Relaxed point defects in Tl3PmSe3 (P21/m)

Each is one defect in a periodic cell, named by the atoms that it adds and removes. Nearby atoms may have rearranged, and its site needn't be the most stable one. Unless it was free, the lattice is the bulk crystal's, which may come from another functional.

As in place of one Se atom (AsPm8Se23Tl24, charge -1), loosely relaxed in r2SCAN+rVV10:
56
Lattice="8.8411 -8.5267 -0.5033 -8.8411 -8.5267 0.5033 -7.6549 0 -11.6362" pbc="T T T"
Tl -4.941 -9.67 -10.462
Tl -4.951 -5.284 -10.471
Tl -4.747 -14.048 -10.436
Tl -0.703 -9.586 -10.294
Se -2.78 -11.731 -10.206
Se -2.857 -7.469 -10.238
Tl -13.584 -9.389 -9.951
Tl -9.563 -13.856 -9.796
Se -11.654 -11.727 -9.71
Tl -9.44 -9.614 -9.684
As -11.38 -7.457 -9.733
Tl -9.41 -5.319 -9.667
Tl 1.645 -7.452 -7.951
Tl -7.255 -7.474 -7.46
Tl -7.223 -3.158 -7.461
Tl -7.221 -11.766 -7.447
Se -4.738 -13.88 -7.253
Pm -2.73 -11.732 -7.311
Se -4.801 -9.616 -7.292
Se -0.761 -9.566 -7.256
Pm -2.78 -7.464 -7.345
Se -4.817 -5.324 -7.3
Se -0.77 -5.349 -7.262
Pm -2.754 -3.204 -7.322
Se -4.75 -1.042 -7.264
Pm -11.502 -7.466 -6.849
Se -9.56 -9.651 -6.642
Se -9.547 -5.292 -6.631
Se 1.899 -11.689 -4.905
Se 1.933 -7.45 -4.899
Pm 3.925 -9.585 -4.839
Se -6.919 -11.755 -4.385
Se -2.888 -11.699 -4.369
Pm -4.954 -9.589 -4.354
Se -6.969 -7.473 -4.43
Se -2.945 -7.448 -4.426
Pm -4.978 -5.327 -4.363
Se -2.912 -3.221 -4.379
Se -2.863 -15.995 -4.347
Pm -4.896 -13.859 -4.327
Tl -0.485 -9.547 -4.208
Tl -0.488 -5.359 -4.214
Tl -0.46 -13.835 -4.132
Tl -9.3 -9.636 -3.638
Tl 1.822 -11.724 -1.872
Se 3.988 -9.61 -1.938
Tl 1.893 -7.454 -1.86
Se 4.017 -5.316 -1.93
Tl 1.876 -3.186 -1.844
Tl 6.115 -7.478 -1.703
Se -4.883 -9.575 -1.474
Se -4.944 -5.339 -1.478
Tl -7.042 -7.485 -1.39
Tl -2.744 -11.66 -1.158
Tl -2.785 -3.272 -1.166
Tl -2.761 -7.427 -1.009

As in place of one Se atom (AsPm8Se23Tl24, charge +1), relaxed in r2SCAN+rVV10:
56
Lattice="8.8411 -8.5267 -0.5033 -8.8411 -8.5267 0.5033 -7.6549 0 -11.6362" pbc="T T T"
Tl -5.004 -9.517 -10.458
Tl -4.573 -14.001 -10.406
Tl -4.954 -5.294 -10.447
Se -2.838 -11.571 -10.258
Tl -9.11 -4.574 -10.293
Tl -0.653 -9.484 -10.208
Se -2.814 -7.422 -10.191
Tl -13.198 -9.088 -9.934
Tl -9.541 -13.774 -9.747
Se -11.688 -11.628 -9.705
Tl -9.273 -9.598 -9.567
As -10.706 -6.857 -9.339
Tl 1.543 -7.448 -7.949
Tl -7.199 -7.583 -7.477
Tl -7.191 -3.237 -7.465
Pm -2.824 -11.764 -7.378
Se -9.751 -5.61 -7.355
Tl -7.249 -11.784 -7.341
Se -4.792 -9.657 -7.256
Pm -2.752 -7.517 -7.307
Se -4.83 -5.41 -7.274
Pm -2.812 -3.26 -7.312
Se -4.899 -1.13 -7.313
Se -4.813 -13.934 -7.232
Se -0.777 -9.686 -7.198
Se -0.802 -5.35 -7.218
Se -9.649 -9.686 -6.583
Pm -11.723 -7.642 -6.607
Se 1.818 -11.847 -4.926
Se 1.829 -7.465 -4.906
Pm 3.741 -9.664 -4.822
Se -2.88 -11.817 -4.418
Se -6.947 -7.547 -4.422
Se -2.889 -7.496 -4.369
Se -3.004 -3.206 -4.387
Se -2.97 -16.073 -4.287
Tl -0.495 -14.005 -4.302
Pm -4.974 -13.889 -4.287
Se -6.934 -11.742 -4.286
Pm -4.91 -9.649 -4.315
Pm -4.962 -5.4 -4.332
Tl -0.487 -9.658 -4.157
Tl -0.497 -5.306 -4.184
Tl -9.318 -9.675 -3.589
Se 3.737 -9.608 -1.949
Tl 1.718 -7.374 -1.881
Se 3.983 -5.354 -1.9
Tl 1.787 -11.891 -1.832
Tl 1.93 -3.16 -1.746
Tl 5.991 -7.568 -1.579
Se -4.759 -9.548 -1.421
Tl -6.982 -7.494 -1.382
Se -4.806 -5.392 -1.44
Tl -2.578 -7.431 -1.319
Tl -2.877 -3.061 -1.322
Tl -2.713 -11.755 -1.152

As in place of one Se atom (AsPm8Se23Tl24, charge +3), relaxed in r2SCAN+rVV10:
56
Lattice="8.8411 -8.5267 -0.5033 -8.8411 -8.5267 0.5033 -7.6549 0 -11.6362" pbc="T T T"
Tl -8.165 -4.144 -10.63
Tl -4.913 -9.697 -10.456
Tl -4.868 -5.492 -10.466
Tl -4.648 -14.439 -10.377
Se -2.608 -12.167 -10.153
Tl -0.604 -9.585 -10.161
Se -2.769 -7.592 -10.192
Tl -14.066 -10.013 -10.016
Tl -9.935 -9.363 -9.834
Tl -9.495 -13.885 -9.731
Se -11.698 -11.761 -9.726
As -10.284 -5.725 -9.091
Tl 1.557 -7.46 -7.919
Tl -7.264 -11.734 -7.451
Tl -7.158 -7.525 -7.522
Tl -7.166 -3.19 -7.402
Se -4.812 -13.877 -7.265
Pm -2.751 -7.488 -7.273
Se -4.798 -5.36 -7.282
Pm -2.766 -3.218 -7.329
Se -4.81 -1.03 -7.347
Pm -2.81 -11.727 -7.185
Se -0.775 -9.656 -7.211
Se -4.787 -9.634 -7.241
Se -0.78 -5.334 -7.216
Se -9.669 -9.549 -6.855
Se -9.567 -5.372 -6.796
Pm -11.663 -7.477 -6.605
Se 1.826 -11.782 -4.958
Se 1.849 -7.504 -4.895
Pm 3.821 -9.647 -4.832
Se -6.998 -7.487 -4.459
Se -6.977 -11.73 -4.395
Se -2.964 -3.222 -4.407
Se -2.941 -16.005 -4.321
Pm -5.026 -13.877 -4.287
Se -2.944 -11.773 -4.313
Pm -4.982 -9.597 -4.266
Se -2.93 -7.488 -4.333
Pm -4.994 -5.369 -4.337
Tl -0.491 -5.346 -4.181
Tl -0.494 -9.636 -4.15
Tl -0.518 -13.911 -3.957
Tl -9.336 -9.625 -3.753
Tl 1.756 -11.77 -1.894
Se 3.94 -9.705 -1.926
Tl 1.792 -7.534 -1.879
Se 3.903 -5.381 -1.909
Tl 1.805 -3.244 -1.931
Tl 6.046 -7.525 -1.615
Tl -7.13 -7.517 -1.425
Se -4.978 -5.381 -1.414
Tl -2.822 -3.314 -1.371
Se -4.916 -9.549 -1.316
Tl -2.746 -7.404 -1.324
Tl -2.801 -11.763 -1.148

As in place of one Se atom (AsPm8Se23Tl24, atomic moments summing to 0.6 μB), relaxed in r2SCAN+rVV10:
56
Lattice="8.8411 -8.5267 -0.5033 -8.8411 -8.5267 0.5033 -7.6549 0 -11.6362" pbc="T T T"
Tl -4.931 -9.534 -10.481
Tl -4.889 -5.305 -10.485
Tl -4.954 -13.92 -10.423
Tl -0.719 -9.619 -10.331
Se -2.873 -11.743 -10.222
Se -2.775 -7.436 -10.228
Tl -13.741 -9.614 -9.92
Tl -9.544 -5.292 -9.758
Tl -9.453 -13.863 -9.74
Se -11.578 -11.711 -9.694
Tl -9.462 -9.584 -9.718
Se -11.614 -7.476 -9.697
Tl 1.613 -7.489 -7.857
Tl -7.242 -7.439 -7.465
Tl -7.235 -11.737 -7.44
Tl -7.223 -3.19 -7.411
Pm -2.789 -11.721 -7.334
Se -4.827 -9.584 -7.285
Se -0.79 -9.606 -7.308
Pm -2.779 -7.465 -7.334
Se -4.797 -5.321 -7.271
Pm -2.737 -3.207 -7.305
Se -4.8 -13.867 -7.247
Se -0.765 -5.35 -7.234
Se -4.77 -1.087 -7.236
Pm -11.594 -7.469 -6.805
Se -9.589 -9.591 -6.69
Se -9.619 -5.311 -6.726
Se 1.912 -11.728 -4.851
As 1.925 -7.481 -4.857
Pm 3.963 -9.649 -4.79
Se -2.94 -15.968 -4.365
Se -6.954 -11.714 -4.397
Se -2.895 -11.667 -4.375
Tl -0.331 -9.499 -4.362
Se -2.905 -7.473 -4.393
Se -6.954 -7.442 -4.423
Se -2.862 -3.25 -4.358
Pm -4.917 -13.795 -4.306
Pm -4.961 -9.566 -4.338
Tl -0.334 -5.415 -4.259
Pm -4.93 -5.344 -4.321
Tl -0.476 -13.828 -4.21
Tl -9.31 -9.585 -3.681
Se 4.135 -9.621 -1.898
Tl 2.009 -7.487 -1.89
Se 4.048 -5.282 -1.919
Tl 1.841 -3.228 -1.864
Tl 1.952 -11.701 -1.797
Tl 6.183 -7.41 -1.7
Se -4.929 -9.581 -1.439
Tl -7.041 -7.446 -1.388
Se -4.861 -5.37 -1.426
Tl -2.726 -11.638 -1.187
Tl -2.747 -7.504 -1.201
Tl -2.671 -3.296 -1.208

As in place of one Se atom (AsPm8Se23Tl24, charge +2, atomic moments summing to 0.5 μB), loosely relaxed in r2SCAN+rVV10:
56
Lattice="8.8411 -8.5267 -0.5033 -8.8411 -8.5267 0.5033 -7.6549 0 -11.6362" pbc="T T T"
Tl -4.765 -13.853 -10.48
Tl -5.002 -9.537 -10.476
Tl -4.88 -5.225 -10.468
Se -2.825 -11.642 -10.272
Tl -8.98 -4.483 -10.35
Tl -0.681 -9.47 -10.232
Se -2.835 -7.421 -10.187
Tl -13.29 -9.206 -9.968
Tl -9.48 -13.855 -9.754
Se -11.518 -11.57 -9.691
Tl -9.382 -9.483 -9.493
As -10.691 -6.717 -9.335
Tl 1.566 -7.47 -7.951
Tl -7.08 -7.577 -7.45
Tl -7.229 -11.794 -7.367
Pm -2.813 -11.771 -7.379
Se -9.733 -5.631 -7.422
Tl -7.152 -3.216 -7.448
Se -4.791 -13.956 -7.265
Se -4.768 -9.666 -7.265
Pm -2.739 -7.512 -7.293
Se -4.797 -5.391 -7.271
Pm -2.762 -3.272 -7.282
Se -4.853 -1.143 -7.297
Se -0.773 -9.689 -7.233
Se -0.761 -5.369 -7.223
Se -9.626 -9.657 -6.581
Pm -11.708 -7.64 -6.543
Se 1.79 -11.868 -4.932
Se 1.84 -7.471 -4.906
Pm 3.731 -9.681 -4.814
Se -2.864 -11.833 -4.431
Se -6.956 -7.542 -4.418
Se -2.891 -7.498 -4.358
Se -2.999 -3.212 -4.366
Se -2.974 -16.08 -4.252
Pm -4.976 -13.883 -4.296
Se -6.938 -11.743 -4.336
Pm -4.899 -9.654 -4.322
Pm -4.961 -5.405 -4.326
Tl -0.487 -9.651 -4.177
Tl -0.482 -5.316 -4.179
Tl -0.471 -13.99 -4.02
Tl -9.323 -9.683 -3.569
Tl 1.737 -11.855 -1.865
Se 3.737 -9.625 -1.941
Tl 1.726 -7.384 -1.877
Se 3.975 -5.331 -1.908
Tl 1.887 -3.177 -1.795
Tl 5.982 -7.545 -1.579
Se -4.778 -9.575 -1.422
Tl -7.012 -7.533 -1.393
Se -4.865 -5.404 -1.414
Tl -2.619 -7.43 -1.325
Tl -2.911 -3.089 -1.338
Tl -2.68 -11.755 -1.203

One Se vacancy (Pm8Se23Tl24, charge +2), loosely relaxed in r2SCAN+rVV10:
55
Lattice="8.8411 -8.5267 -0.5033 -8.8411 -8.5267 0.5033 -7.6549 0 -11.6362" pbc="T T T"
Tl -5.12 -13.376 -10.513
Tl -4.885 -9.559 -10.434
Tl -4.875 -5.377 -10.435
Se -2.704 -11.727 -10.203
Tl -0.608 -9.518 -10.222
Se -2.788 -7.468 -10.174
Tl -13.975 -10.115 -9.986
Tl -9.184 -4.978 -9.753
Tl -9.449 -13.94 -9.727
Se -11.531 -11.732 -9.702
Tl -9.159 -9.963 -9.738
Tl 1.608 -7.459 -7.961
Tl -7.155 -7.463 -7.461
Tl -7.148 -11.759 -7.432
Tl -7.157 -3.174 -7.441
Se -4.747 -1.02 -7.362
Se -4.742 -13.9 -7.349
Pm -2.717 -11.727 -7.293
Pm -2.72 -7.462 -7.261
Pm -2.716 -3.202 -7.297
Se -4.752 -9.604 -7.245
Se -0.722 -9.6 -7.21
Se -4.756 -5.32 -7.245
Se -0.724 -5.321 -7.213
Se -9.591 -9.545 -6.821
Se -9.59 -5.381 -6.832
Pm -11.571 -7.462 -6.594
Se 1.907 -11.75 -4.984
Se 1.899 -7.463 -4.942
Pm 3.866 -9.61 -4.844
Se -6.93 -11.711 -4.466
Se -2.901 -11.745 -4.365
Se -6.903 -7.467 -4.428
Se -2.905 -3.181 -4.368
Se -2.896 -15.996 -4.341
Pm -4.97 -13.845 -4.336
Pm -4.915 -9.592 -4.286
Se -2.869 -7.465 -4.292
Pm -4.916 -5.338 -4.291
Tl -0.426 -13.856 -4.248
Tl -0.44 -9.612 -4.184
Tl -0.442 -5.314 -4.186
Tl -9.263 -9.608 -3.738
Tl 1.747 -11.686 -1.969
Se 3.895 -9.602 -1.964
Se 3.933 -5.332 -1.958
Tl 1.781 -3.253 -1.951
Tl 1.779 -7.449 -1.914
Tl 6.032 -7.482 -1.617
Se -4.922 -9.585 -1.353
Tl -7.102 -7.478 -1.413
Se -4.95 -5.341 -1.356
Tl -2.779 -7.451 -1.254
Tl -2.756 -11.745 -1.221
Tl -2.781 -3.171 -1.22

One Se vacancy (Pm8Se23Tl24), relaxed in r2SCAN+rVV10:
55
Lattice="8.8411 -8.5267 -0.5033 -8.8411 -8.5267 0.5033 -7.6549 0 -11.6362" pbc="T T T"
Tl -4.592 -14.271 -10.4
Tl -4.94 -9.62 -10.448
Tl -4.919 -5.302 -10.441
Tl -0.671 -9.66 -10.273
Se -2.819 -11.825 -10.229
Se -2.793 -7.467 -10.205
Tl -13.385 -9.166 -9.94
Tl -9.506 -13.814 -9.771
Tl -9.779 -9.236 -9.783
Tl -9.804 -5.696 -9.769
Se -11.621 -11.626 -9.737
Tl 1.62 -7.466 -7.965
Tl -7.197 -11.721 -7.466
Tl -7.178 -7.469 -7.507
Tl -7.23 -3.249 -7.527
Se -4.758 -13.897 -7.257
Pm -2.73 -11.759 -7.333
Se -4.743 -9.605 -7.275
Pm -2.708 -7.466 -7.32
Se -4.748 -5.329 -7.289
Pm -2.73 -3.178 -7.34
Se -4.768 -1.04 -7.278
Se -0.734 -9.62 -7.248
Se -0.734 -5.308 -7.245
Se -9.579 -9.563 -6.771
Se -9.579 -5.375 -6.768
Pm -11.576 -7.473 -6.618
Se 1.906 -11.751 -4.96
Se 1.908 -7.452 -4.904
Pm 3.869 -9.618 -4.826
Se -6.902 -7.472 -4.469
Se -6.907 -11.703 -4.362
Se -2.881 -11.738 -4.384
Se -2.857 -7.447 -4.368
Pm -4.92 -5.333 -4.355
Se -2.9 -3.184 -4.391
Se -2.895 -16 -4.32
Pm -4.947 -13.837 -4.3
Pm -4.896 -9.584 -4.341
Tl -0.438 -13.867 -4.222
Tl -0.444 -9.612 -4.209
Tl -0.438 -5.299 -4.198
Tl -9.27 -9.606 -3.717
Tl 1.791 -11.749 -1.877
Se 3.929 -9.629 -1.932
Tl 1.84 -7.454 -1.872
Se 4.005 -5.332 -1.921
Tl 1.913 -3.151 -1.763
Tl 6.076 -7.517 -1.584
Tl -7.072 -7.492 -1.451
Se -4.927 -5.353 -1.453
Se -4.823 -9.547 -1.44
Tl -2.702 -11.705 -1.161
Tl -2.753 -7.406 -1.24
Tl -2.766 -3.241 -1.17

One Se vacancy (Pm8Se23Tl24, charge +1, atomic moments summing to 0.3 μB), relaxed in r2SCAN+rVV10:
55
Lattice="8.8411 -8.5267 -0.5033 -8.8411 -8.5267 0.5033 -7.6549 0 -11.6362" pbc="T T T"
Tl -4.706 -14.136 -10.435
Tl -4.937 -9.62 -10.439
Tl -4.925 -5.322 -10.443
Tl -0.674 -9.639 -10.259
Se -2.813 -11.824 -10.217
Se -2.803 -7.473 -10.205
Tl -13.491 -9.296 -9.969
Tl -9.52 -13.829 -9.761
Tl -9.719 -9.35 -9.775
Tl -9.758 -5.597 -9.761
Se -11.644 -11.631 -9.726
Tl 1.611 -7.459 -7.947
Tl -7.161 -7.472 -7.493
Tl -7.209 -3.215 -7.507
Tl -7.187 -11.732 -7.448
Se -4.745 -13.903 -7.258
Pm -2.726 -11.749 -7.314
Se -4.748 -9.609 -7.266
Pm -2.717 -7.465 -7.32
Se -4.757 -5.327 -7.283
Pm -2.737 -3.181 -7.32
Se -4.758 -1.023 -7.281
Se -0.734 -9.613 -7.243
Se -0.741 -5.308 -7.245
Se -9.583 -9.564 -6.786
Se -9.582 -5.376 -6.782
Pm -11.57 -7.473 -6.565
Se 1.903 -11.746 -4.962
Se 1.91 -7.452 -4.907
Pm 3.866 -9.62 -4.82
Se -6.91 -7.477 -4.465
Se -6.908 -11.707 -4.376
Se -2.88 -11.738 -4.375
Se -2.865 -7.447 -4.38
Se -2.906 -3.189 -4.381
Se -2.888 -16.002 -4.292
Pm -4.949 -13.835 -4.29
Pm -4.897 -9.585 -4.332
Pm -4.929 -5.335 -4.346
Tl -0.429 -13.856 -4.216
Tl -0.439 -9.604 -4.209
Tl -0.435 -5.302 -4.204
Tl -9.268 -9.623 -3.707
Tl 1.798 -11.739 -1.9
Se 3.924 -9.62 -1.93
Tl 1.833 -7.442 -1.879
Se 4.014 -5.334 -1.914
Tl 1.925 -3.176 -1.811
Tl 6.084 -7.518 -1.575
Tl -7.061 -7.5 -1.467
Se -4.802 -9.533 -1.419
Tl -2.678 -7.402 -1.361
Se -4.913 -5.371 -1.433
Tl -2.699 -11.715 -1.194
Tl -2.775 -3.223 -1.197

One Se vacancy (Pm8Se23Tl24, charge +2), loosely relaxed in HSE06:
55
Lattice="8.8411 -8.5267 -0.5033 -8.8411 -8.5267 0.5033 -7.6549 0 -11.6362" pbc="T T T"
Tl -5.092 -13.41 -10.501
Tl -4.864 -9.556 -10.423
Tl -4.856 -5.379 -10.425
Se -2.702 -11.734 -10.18
Tl -0.604 -9.52 -10.215
Se -2.778 -7.467 -10.145
Tl -13.948 -10.082 -9.976
Tl -9.202 -4.995 -9.755
Tl -9.444 -13.936 -9.72
Se -11.53 -11.725 -9.68
Tl -9.184 -9.937 -9.742
Tl 1.622 -7.459 -7.923
Tl -7.143 -11.757 -7.392
Tl -7.143 -7.463 -7.415
Tl -7.152 -3.175 -7.398
Se -4.73 -1.017 -7.358
Se -4.723 -13.904 -7.344
Pm -2.729 -11.729 -7.285
Pm -2.728 -3.198 -7.287
Se -4.736 -9.604 -7.232
Se -0.759 -9.6 -7.224
Pm -2.733 -7.464 -7.249
Se -4.739 -5.322 -7.234
Se -0.761 -5.325 -7.228
Se -9.632 -5.394 -6.851
Se -9.63 -9.534 -6.842
Pm -11.597 -7.466 -6.533
Se 1.942 -11.743 -4.967
Pm 3.887 -9.607 -4.865
Se 1.936 -7.462 -4.928
Se -6.894 -11.714 -4.45
Pm -4.948 -13.846 -4.357
Se -2.913 -11.743 -4.377
Se -6.879 -7.467 -4.412
Se -2.917 -3.182 -4.378
Se -2.899 -15.995 -4.328
Tl -0.432 -13.853 -4.288
Pm -4.901 -9.583 -4.291
Se -2.877 -7.464 -4.309
Pm -4.904 -5.344 -4.294
Tl -0.453 -9.607 -4.224
Tl -0.454 -5.318 -4.226
Tl -9.27 -9.61 -3.781
Tl 1.754 -11.687 -1.972
Se 3.892 -9.6 -2.002
Se 3.928 -5.334 -1.996
Tl 1.783 -3.254 -1.955
Tl 1.778 -7.453 -1.922
Tl 6.017 -7.481 -1.628
Se -4.928 -9.588 -1.377
Tl -7.09 -7.48 -1.414
Se -4.955 -5.341 -1.379
Tl -2.812 -7.452 -1.271
Tl -2.779 -11.742 -1.236
Tl -2.805 -3.177 -1.233

One Se vacancy (Pm8Se23Tl24, charge +1, atomic moments summing to 0.3 μB), loosely relaxed in HSE06:
55
Lattice="8.8411 -8.5267 -0.5033 -8.8411 -8.5267 0.5033 -7.6549 0 -11.6362" pbc="T T T"
Tl -4.707 -14.12 -10.427
Tl -4.919 -9.614 -10.428
Tl -4.908 -5.327 -10.436
Tl -0.672 -9.634 -10.256
Se -2.808 -11.827 -10.191
Se -2.796 -7.473 -10.19
Tl -13.492 -9.309 -9.964
Tl -9.52 -13.832 -9.758
Tl -9.704 -9.36 -9.778
Tl -9.741 -5.585 -9.766
Se -11.641 -11.627 -9.703
Tl 1.621 -7.458 -7.905
Tl -7.155 -7.473 -7.451
Tl -7.201 -3.216 -7.459
Tl -7.178 -11.732 -7.402
Se -4.732 -13.907 -7.262
Pm -2.745 -11.751 -7.297
Se -4.739 -9.607 -7.26
Se -0.766 -9.614 -7.259
Pm -2.731 -7.466 -7.322
Se -4.748 -5.33 -7.276
Se -0.773 -5.31 -7.262
Pm -2.753 -3.183 -7.308
Se -4.745 -1.02 -7.28
Se -9.624 -9.555 -6.802
Se -9.623 -5.386 -6.798
Pm -11.596 -7.472 -6.511
Se 1.932 -11.742 -4.944
Se 1.947 -7.449 -4.891
Pm 3.883 -9.622 -4.833
Se -6.877 -11.711 -4.36
Se -2.886 -11.738 -4.376
Se -6.876 -7.476 -4.446
Se -2.881 -7.446 -4.391
Pm -4.917 -5.325 -4.352
Se -2.912 -3.188 -4.387
Se -2.896 -16.002 -4.287
Tl -0.437 -13.854 -4.256
Pm -4.928 -13.833 -4.313
Pm -4.884 -9.592 -4.34
Tl -0.445 -9.605 -4.248
Tl -0.442 -5.302 -4.245
Tl -9.277 -9.625 -3.749
Se 3.919 -9.62 -1.96
Se 4.005 -5.333 -1.953
Tl 1.803 -11.741 -1.906
Tl 1.833 -7.446 -1.883
Tl 1.924 -3.175 -1.819
Tl 6.064 -7.516 -1.59
Tl -7.051 -7.5 -1.46
Se -4.913 -5.37 -1.453
Se -4.806 -9.536 -1.442
Tl -2.69 -7.406 -1.361
Tl -2.717 -11.716 -1.207
Tl -2.791 -3.222 -1.21

One Se vacancy (Pm8Se23Tl24), loosely relaxed in HSE06:
55
Lattice="8.8411 -8.5267 -0.5033 -8.8411 -8.5267 0.5033 -7.6549 0 -11.6362" pbc="T T T"
Tl -4.584 -14.253 -10.386
Tl -4.915 -9.62 -10.432
Tl -4.898 -5.302 -10.434
Tl -0.678 -9.659 -10.266
Se -2.814 -11.827 -10.205
Se -2.787 -7.466 -10.185
Tl -13.38 -9.181 -9.936
Tl -9.51 -13.815 -9.768
Tl -9.768 -9.248 -9.784
Tl -9.795 -5.678 -9.768
Se -11.616 -11.624 -9.71
Tl 1.631 -7.464 -7.92
Tl -7.172 -7.471 -7.464
Tl -7.221 -3.248 -7.481
Tl -7.188 -11.72 -7.421
Se -4.741 -13.9 -7.253
Pm -2.746 -11.754 -7.324
Se -4.737 -9.604 -7.266
Se -0.762 -9.62 -7.262
Pm -2.722 -7.472 -7.321
Se -4.735 -5.332 -7.285
Se -0.769 -5.31 -7.261
Pm -2.745 -3.172 -7.324
Se -4.758 -1.036 -7.279
Se -9.614 -9.557 -6.786
Se -9.622 -5.382 -6.78
Pm -11.597 -7.481 -6.577
Se 1.933 -11.748 -4.944
Se 1.949 -7.451 -4.887
Pm 3.885 -9.626 -4.845
Se -6.87 -7.472 -4.451
Se -2.887 -11.738 -4.391
Se -2.876 -7.446 -4.381
Pm -4.912 -5.323 -4.363
Se -2.906 -3.187 -4.392
Se -2.908 -15.997 -4.318
Tl -0.445 -13.864 -4.263
Pm -4.933 -13.829 -4.315
Se -6.879 -11.705 -4.347
Pm -4.886 -9.592 -4.349
Tl -0.449 -9.611 -4.249
Tl -0.443 -5.3 -4.239
Tl -9.28 -9.611 -3.76
Se 3.923 -9.629 -1.964
Se 4 -5.331 -1.955
Tl 1.794 -11.75 -1.886
Tl 1.842 -7.453 -1.878
Tl 1.918 -3.15 -1.775
Tl 6.054 -7.515 -1.599
Se -4.825 -9.548 -1.461
Se -4.928 -5.354 -1.472
Tl -7.065 -7.494 -1.449
Tl -2.764 -7.41 -1.251
Tl -2.721 -11.706 -1.174
Tl -2.785 -3.24 -1.179
